Relaxed surfaces of Al2Ni43Au14 (P-3)

Miller indices refer to the conventional cell with roughly a = 4.9 Å, c = 34.5 Å. A slab's termination, or an adsorbate's site, needn't be the most stable one. Unless it was free, the lattice is the bulk crystal's, which may come from another functional.

A (0001) slab (2 Al, 14 Au and 43 Ni atoms, net moment 30.9 μB), relaxed in r2SCAN with the first 47 atoms held:
59
Lattice="4.9368 0 0 -2.4684 4.2754 0 0 0 46.3769" pbc="T T F"
Au 0.817 1.436 11.986
Au -1.634 2.85 11.986
Au 0.817 4.265 11.986
Ni 0 2.85 14.27
Ni 1.253 0.683 14.379
Ni 3.718 0.744 14.379
Ni 2.433 2.848 14.379
Ni 0.009 1.431 16.329
Ni -1.234 3.552 16.329
Ni 1.225 3.568 16.329
Ni 2.468 1.425 16.357
Ni -1.231 2.136 18.338
Ni 1.235 2.141 18.338
Ni -0.003 4.274 18.338
Ni 0 0 18.352
Ni 0 2.85 20.331
Ni 1.235 0.713 20.353
Ni 3.702 0.713 20.353
Ni 2.469 2.849 20.353
Ni 0 1.433 22.354
Ni 2.468 1.425 22.363
Ni -1.228 3.559 22.354
Ni 1.228 3.559 22.354
Al 0 0 24.382
Ni 2.468 0 24.382
Ni -1.234 2.138 24.382
Ni 1.234 2.138 24.382
Ni 1.241 0.716 26.409
Ni 3.696 0.717 26.409
Ni 2.468 2.843 26.409
Ni 0 2.85 26.4
Ni 0 1.426 28.41
Ni 2.468 1.425 28.433
Ni -1.233 3.563 28.41
Ni 1.233 3.562 28.41
Ni 0 0 30.412
Ni 2.472 0.001 30.425
Ni 1.234 2.134 30.425
Ni 3.7 2.14 30.425
Ni 1.244 0.708 32.434
Ni 3.702 0.723 32.434
Ni 2.459 2.845 32.434
Ni 0 2.85 32.407
Ni 0.035 1.427 34.385
Ni -1.25 3.532 34.385
Ni 1.215 3.592 34.385
Ni 2.468 1.425 34.493
Au 2.468 1.425 6.929
Au 0 2.85 6.92
Al 0 0 7.198
Au -0.813 1.411 9.476
Au 1.653 2.866 9.476
Au -0.84 4.274 9.476
Au 1.653 0.008 36.765
Au 4.104 1.428 36.765
Au 1.649 2.84 36.765
Au 3.291 0.001 39.29
Au 0.824 1.425 39.29
Au 3.291 2.85 39.29

A (0001) slab with O added as an adsorbate (2 Al, 14 Au, 43 Ni and 1 O atoms, net moment 30.5 μB), relaxed in r2SCAN with the first 53 atoms held:
60
Lattice="4.9368 0 0 -2.4684 4.2754 0 0 0 46.3769" pbc="T T F"
Au 3.291 0.001 5.837
Au 0.824 1.425 5.837
Au 3.291 2.85 5.837
Au 1.653 0.008 8.362
Au 4.104 1.428 8.362
Au 1.649 2.84 8.362
Ni 2.468 1.425 10.634
Ni 0.035 1.427 10.742
Ni -1.25 3.532 10.742
Ni 1.215 3.592 10.742
Ni 1.244 0.708 12.693
Ni 3.702 0.723 12.693
Ni 2.459 2.845 12.693
Ni 0 2.85 12.72
Ni 0 0 14.715
Ni 2.472 0.001 14.702
Ni 1.234 2.134 14.702
Ni 3.7 2.14 14.702
Ni 0 1.426 16.717
Ni 2.468 1.425 16.694
Ni -1.233 3.563 16.717
Ni 1.233 3.562 16.717
Ni 1.241 0.716 18.718
Ni 3.696 0.717 18.718
Ni 2.468 2.843 18.718
Ni 0 2.85 18.727
Al 0 0 20.745
Ni 2.468 0 20.745
Ni -1.234 2.138 20.745
Ni 1.234 2.138 20.745
Ni 0 1.433 22.773
Ni 2.468 1.425 22.763
Ni -1.228 3.559 22.773
Ni 1.228 3.559 22.773
Ni 1.235 0.713 24.774
Ni 3.702 0.713 24.774
Ni 2.469 2.849 24.774
Ni 0 2.85 24.796
Ni 0 0 26.775
Ni -1.231 2.136 26.789
Ni 1.235 2.141 26.789
Ni -0.003 4.274 26.789
Ni 0.009 1.431 28.798
Ni 2.468 1.425 28.77
Ni -1.234 3.552 28.798
Ni 1.225 3.568 28.798
Ni 1.253 0.683 30.748
Ni 3.718 0.744 30.748
Ni 2.433 2.848 30.748
Ni 0 2.85 30.857
Au 0.817 1.436 33.141
Au -1.634 2.85 33.141
Au 0.817 4.265 33.141
Au 1.687 2.93 35.576
Au 1.655 0.077 35.671
Au -0.762 1.477 35.68
Al 0.013 0.044 37.971
Au 2.673 1.677 38.079
Au 0.086 3.177 38.095
O 0.673 1.226 39.038

A (0001) slab with O added as an adsorbate (2 Al, 14 Au, 43 Ni and 1 O atoms, net moment 30.4 μB), relaxed in r2SCAN with the first 53 atoms held:
60
Lattice="4.9368 0 0 -2.4684 4.2754 0 0 0 46.3769" pbc="T T F"
Au 3.291 0.001 5.837
Au 0.824 1.425 5.837
Au 3.291 2.85 5.837
Au 1.653 0.008 8.362
Au 4.104 1.428 8.362
Au 1.649 2.84 8.362
Ni 2.468 1.425 10.634
Ni 0.035 1.427 10.742
Ni -1.25 3.532 10.742
Ni 1.215 3.592 10.742
Ni 1.244 0.708 12.693
Ni 3.702 0.723 12.693
Ni 2.459 2.845 12.693
Ni 0 2.85 12.72
Ni 0 0 14.715
Ni 2.472 0.001 14.702
Ni 1.234 2.134 14.702
Ni 3.7 2.14 14.702
Ni 0 1.426 16.717
Ni 2.468 1.425 16.694
Ni -1.233 3.563 16.717
Ni 1.233 3.562 16.717
Ni 1.241 0.716 18.718
Ni 3.696 0.717 18.718
Ni 2.468 2.843 18.718
Ni 0 2.85 18.727
Al 0 0 20.745
Ni 2.468 0 20.745
Ni -1.234 2.138 20.745
Ni 1.234 2.138 20.745
Ni 0 1.433 22.773
Ni 2.468 1.425 22.763
Ni -1.228 3.559 22.773
Ni 1.228 3.559 22.773
Ni 1.235 0.713 24.774
Ni 3.702 0.713 24.774
Ni 2.469 2.849 24.774
Ni 0 2.85 24.796
Ni 0 0 26.775
Ni -1.231 2.136 26.789
Ni 1.235 2.141 26.789
Ni -0.003 4.274 26.789
Ni 0.009 1.431 28.798
Ni 2.468 1.425 28.77
Ni -1.234 3.552 28.798
Ni 1.225 3.568 28.798
Ni 1.253 0.683 30.748
Ni 3.718 0.744 30.748
Ni 2.433 2.848 30.748
Ni 0 2.85 30.857
Au 0.817 1.436 33.141
Au -1.634 2.85 33.141
Au 0.817 4.265 33.141
Au -0.813 1.438 35.56
Au 1.617 0.026 35.681
Au 1.65 2.9 35.682
Al -2.274 3.992 38.016
Au 2.474 1.404 38.089
Au 0.072 2.89 38.136
O -0.445 0.905 39.067

A (0001) slab with O2H added as an adsorbate (2 Al, 14 Au, 1 H, 43 Ni and 2 O atoms, net moment 30.6 μB), relaxed in r2SCAN with the first 53 atoms held:
62
Lattice="4.9368 0 0 -2.4684 4.2754 0 0 0 46.3769" pbc="T T F"
Au 3.291 0.001 5.837
Au 0.824 1.425 5.837
Au 3.291 2.85 5.837
Au 1.653 0.008 8.362
Au 4.104 1.428 8.362
Au 1.649 2.84 8.362
Ni 2.468 1.425 10.634
Ni 0.035 1.427 10.742
Ni -1.25 3.532 10.742
Ni 1.215 3.592 10.742
Ni 1.244 0.708 12.693
Ni 3.702 0.723 12.693
Ni 2.459 2.845 12.693
Ni 0 2.85 12.72
Ni 0 0 14.715
Ni 2.472 0.001 14.702
Ni 1.234 2.134 14.702
Ni 3.7 2.14 14.702
Ni 0 1.426 16.717
Ni 2.468 1.425 16.694
Ni -1.233 3.563 16.717
Ni 1.233 3.562 16.717
Ni 1.241 0.716 18.718
Ni 3.696 0.717 18.718
Ni 2.468 2.843 18.718
Ni 0 2.85 18.727
Al 0 0 20.745
Ni 2.468 0 20.745
Ni -1.234 2.138 20.745
Ni 1.234 2.138 20.745
Ni 0 1.433 22.773
Ni 2.468 1.425 22.763
Ni -1.228 3.559 22.773
Ni 1.228 3.559 22.773
Ni 1.235 0.713 24.774
Ni 3.702 0.713 24.774
Ni 2.469 2.849 24.774
Ni 0 2.85 24.796
Ni 0 0 26.775
Ni -1.231 2.136 26.789
Ni 1.235 2.141 26.789
Ni -0.003 4.274 26.789
Ni 0.009 1.431 28.798
Ni 2.468 1.425 28.77
Ni -1.234 3.552 28.798
Ni 1.225 3.568 28.798
Ni 1.253 0.683 30.748
Ni 3.718 0.744 30.748
Ni 2.433 2.848 30.748
Ni 0 2.85 30.857
Au 0.817 1.436 33.141
Au -1.634 2.85 33.141
Au 0.817 4.265 33.141
Au 1.63 0.048 35.492
Au 1.641 2.89 35.552
Au -0.737 1.381 36.299
Au -0.038 3.614 38.094
Au 2.332 2.164 38.265
Al 0.142 0.514 38.61
O -0.363 0.846 40.264
O 0.842 1.409 40.884
H 0.522 2.291 41.128

A (0001) slab (2 Al, 14 Au and 43 Ni atoms, net moment 30.4 μB), relaxed in r2SCAN with the first 53 atoms held:
59
Lattice="4.9368 0 0 -2.4684 4.2754 0 0 0 46.3769" pbc="T T F"
Au 3.291 0.001 5.837
Au 0.824 1.425 5.837
Au 3.291 2.85 5.837
Au 1.653 0.008 8.362
Au 4.104 1.428 8.362
Au 1.649 2.84 8.362
Ni 2.468 1.425 10.634
Ni 0.035 1.427 10.742
Ni -1.25 3.532 10.742
Ni 1.215 3.592 10.742
Ni 1.244 0.708 12.693
Ni 3.702 0.723 12.693
Ni 2.459 2.845 12.693
Ni 0 2.85 12.72
Ni 0 0 14.715
Ni 2.472 0.001 14.702
Ni 1.234 2.134 14.702
Ni 3.7 2.14 14.702
Ni 0 1.426 16.717
Ni 2.468 1.425 16.694
Ni -1.233 3.563 16.717
Ni 1.233 3.562 16.717
Ni 1.241 0.716 18.718
Ni 3.696 0.717 18.718
Ni 2.468 2.843 18.718
Ni 0 2.85 18.727
Al 0 0 20.745
Ni 2.468 0 20.745
Ni -1.234 2.138 20.745
Ni 1.234 2.138 20.745
Ni 0 1.433 22.773
Ni 2.468 1.425 22.763
Ni -1.228 3.559 22.773
Ni 1.228 3.559 22.773
Ni 1.235 0.713 24.774
Ni 3.702 0.713 24.774
Ni 2.469 2.849 24.774
Ni 0 2.85 24.796
Ni 0 0 26.775
Ni -1.231 2.136 26.789
Ni 1.235 2.141 26.789
Ni -0.003 4.274 26.789
Ni 0.009 1.431 28.798
Ni 2.468 1.425 28.77
Ni -1.234 3.552 28.798
Ni 1.225 3.568 28.798
Ni 1.253 0.683 30.748
Ni 3.718 0.744 30.748
Ni 2.433 2.848 30.748
Ni 0 2.85 30.857
Au 0.817 1.436 33.141
Au -1.634 2.85 33.141
Au 0.817 4.265 33.141
Au 1.63 0.05 35.653
Au -0.809 1.462 35.665
Au 1.655 2.916 35.654
Al -0.001 0.063 37.94
Au 2.465 1.5 38.221
Au -0.002 2.926 38.229
